Relaxed structures: Pm-3m Ba3SnO(110) on P63/mmc Sm(0001)

3 cells of Ba3SnO(110) on 11 of Sm(0001), with [1-11] along [5-4-10]; the film is strained by +3.3% and −3.1% in the plane and +0.3% along its normal. The learned potential PET-MAD placed the film on the substrate, for up to three pairs of terminations. DFT then relaxed up to 6 Å on each side of the interface, with the rest of the substrate held and the rest of the film rigid, and the same atoms of each slab alone.

The interface (27 Ba, 9 O, 44 Sm and 9 Sn atoms), relaxed in r2SCAN+rVV10:
89
Lattice="-1.8157 9.4345 0 -12.7097 -3.1448 0 0 0 35.84" pbc="T T F"
Sm -12.708 -1.056 7.049
Sm -9.077 -1.056 7.049
Sm -5.445 -1.056 7.049
Sm -10.892 2.089 7.049
Sm -7.261 2.089 7.049
Sm -3.63 2.089 7.049
Sm -12.708 5.234 7.049
Sm -9.077 5.234 7.049
Sm -5.445 5.234 7.049
Sm -1.814 5.234 7.049
Sm -3.63 8.378 7.049
Sm -12.704 -3.144 9.834
Sm -10.889 0.001 9.834
Sm -7.257 0.001 9.834
Sm -3.626 0.001 9.834
Sm -12.704 3.146 9.834
Sm -9.073 3.146 9.834
Sm -5.442 3.146 9.834
Sm -1.81 3.146 9.834
Sm -10.889 6.291 9.834
Sm -7.257 6.291 9.834
Sm -3.626 6.291 9.834
Sm -1.765 1.119 12.645
Sm -5.437 1.038 12.655
Sm -10.955 4.212 12.693
Sm -7.232 4.246 12.711
Sm -10.848 -2.103 12.782
Sm -9.106 1.001 12.812
Sm -9.073 7.297 12.805
Sm -5.462 7.29 12.835
Sm -12.661 0.983 12.893
Sm -3.591 4.203 12.852
Sm -1.847 7.255 12.948
Sm -3.412 0.084 15.292
Sm -9.077 3.281 15.254
Sm -12.724 -3.059 15.365
Sm -5.525 3.076 15.397
Sm -7.164 -0.009 15.552
Sm -12.447 3.002 15.712
Sm -10.906 6.313 15.682
Sm -1.794 3.311 15.947
Sm -3.907 6.244 15.948
Sm -10.903 -0.127 15.977
Sm -7.395 6.292 15.976
Sn -7.9 -1.48 18.327
Ba -9.003 1.852 18.347
Ba -1.636 7.368 18.257
Ba -4.708 -0.07 18.401
Sn -12.493 1.229 18.707
Ba -1.276 1.125 19.24
Ba -5.787 3.517 19.223
Ba -10.852 4.867 19.318
Sn -4.61 6.793 19.714
O -3.727 1.88 19.934
O -8.424 3.805 19.942
O -13.388 5.936 19.891
Ba -10.652 -1.427 20.987
Ba -7.765 5.967 21.337
Ba -2.802 3.898 21.352
Ba -4.2 0.343 21.826
Ba -14.075 4.581 21.813
Ba -9.072 2.448 21.875
Ba -7.565 -0.709 23.511
O -9.986 0.339 23.511
Sn -1.21 0.864 23.511
Ba -12.406 1.388 23.511
Sn -6.052 2.96 23.511
Sn -10.893 5.057 23.511
O -2.118 5.581 23.511
Ba -4.538 6.629 23.511
O -6.959 7.677 23.511
Ba -4.321 0.252 25.277
Ba -9.163 2.348 25.277
Ba -14.004 4.445 25.277
Ba -10.7 -1.352 25.56
Ba -2.833 3.89 25.56
Ba -7.674 5.986 25.56
Sn -7.564 -0.667 27.169
Sn -12.405 1.429 27.169
Sn -4.538 6.671 27.169
O -3.798 1.471 27.479
O -8.639 3.567 27.479
O -13.481 5.664 27.479
Ba -1.143 1.01 27.579
Ba -5.985 3.107 27.579
Ba -10.827 5.203 27.579
Ba -4.612 -0.458 28.883
Ba -9.454 1.638 28.883
Ba -1.586 6.88 28.883

The strained slab of Pm-3m Ba3SnO(110) alone (27 Ba, 9 O and 9 Sn atoms), relaxed in r2SCAN+rVV10:
45
Lattice="-1.8157 9.4345 0 -12.7097 -3.1448 0 0 0 24" pbc="T T F"
Ba -4.622 -0.454 6.594
Ba -9.463 1.647 6.596
Ba -1.594 6.891 6.597
Ba -1.142 1.071 7.945
Ba -5.979 3.163 7.945
Ba -10.823 5.263 7.948
O -3.791 1.482 8.002
O -8.632 3.583 8.007
O -13.473 5.682 8.008
Sn -7.551 -0.616 8.383
Sn -12.393 1.481 8.384
Sn -4.524 6.72 8.384
Ba -10.701 -1.329 10.066
Ba -2.832 3.913 10.072
Ba -7.674 6.006 10.066
Ba -4.324 0.265 10.183
Ba -9.165 2.363 10.183
Ba -14.008 4.463 10.184
Ba -7.551 -0.649 12.031
O -9.972 0.4 12.031
Sn -1.197 0.924 12.031
Ba -12.393 1.448 12.031
Sn -6.038 3.02 12.031
Sn -10.88 5.117 12.031
O -2.104 5.641 12.031
Ba -4.525 6.689 12.031
O -6.946 7.738 12.031
Ba -4.308 0.312 13.797
Ba -9.15 2.408 13.797
Ba -13.991 4.505 13.797
Ba -10.687 -1.291 14.08
Ba -2.82 3.95 14.08
Ba -7.661 6.046 14.08
Sn -7.551 -0.607 15.688
Sn -12.392 1.49 15.688
Sn -4.524 6.731 15.688
O -3.785 1.531 15.999
O -8.626 3.627 15.999
O -13.468 5.724 15.999
Ba -1.13 1.07 16.099
Ba -5.972 3.167 16.099
Ba -10.814 5.263 16.099
Ba -4.599 -0.398 17.403
Ba -9.441 1.698 17.403
Ba -1.573 6.94 17.403
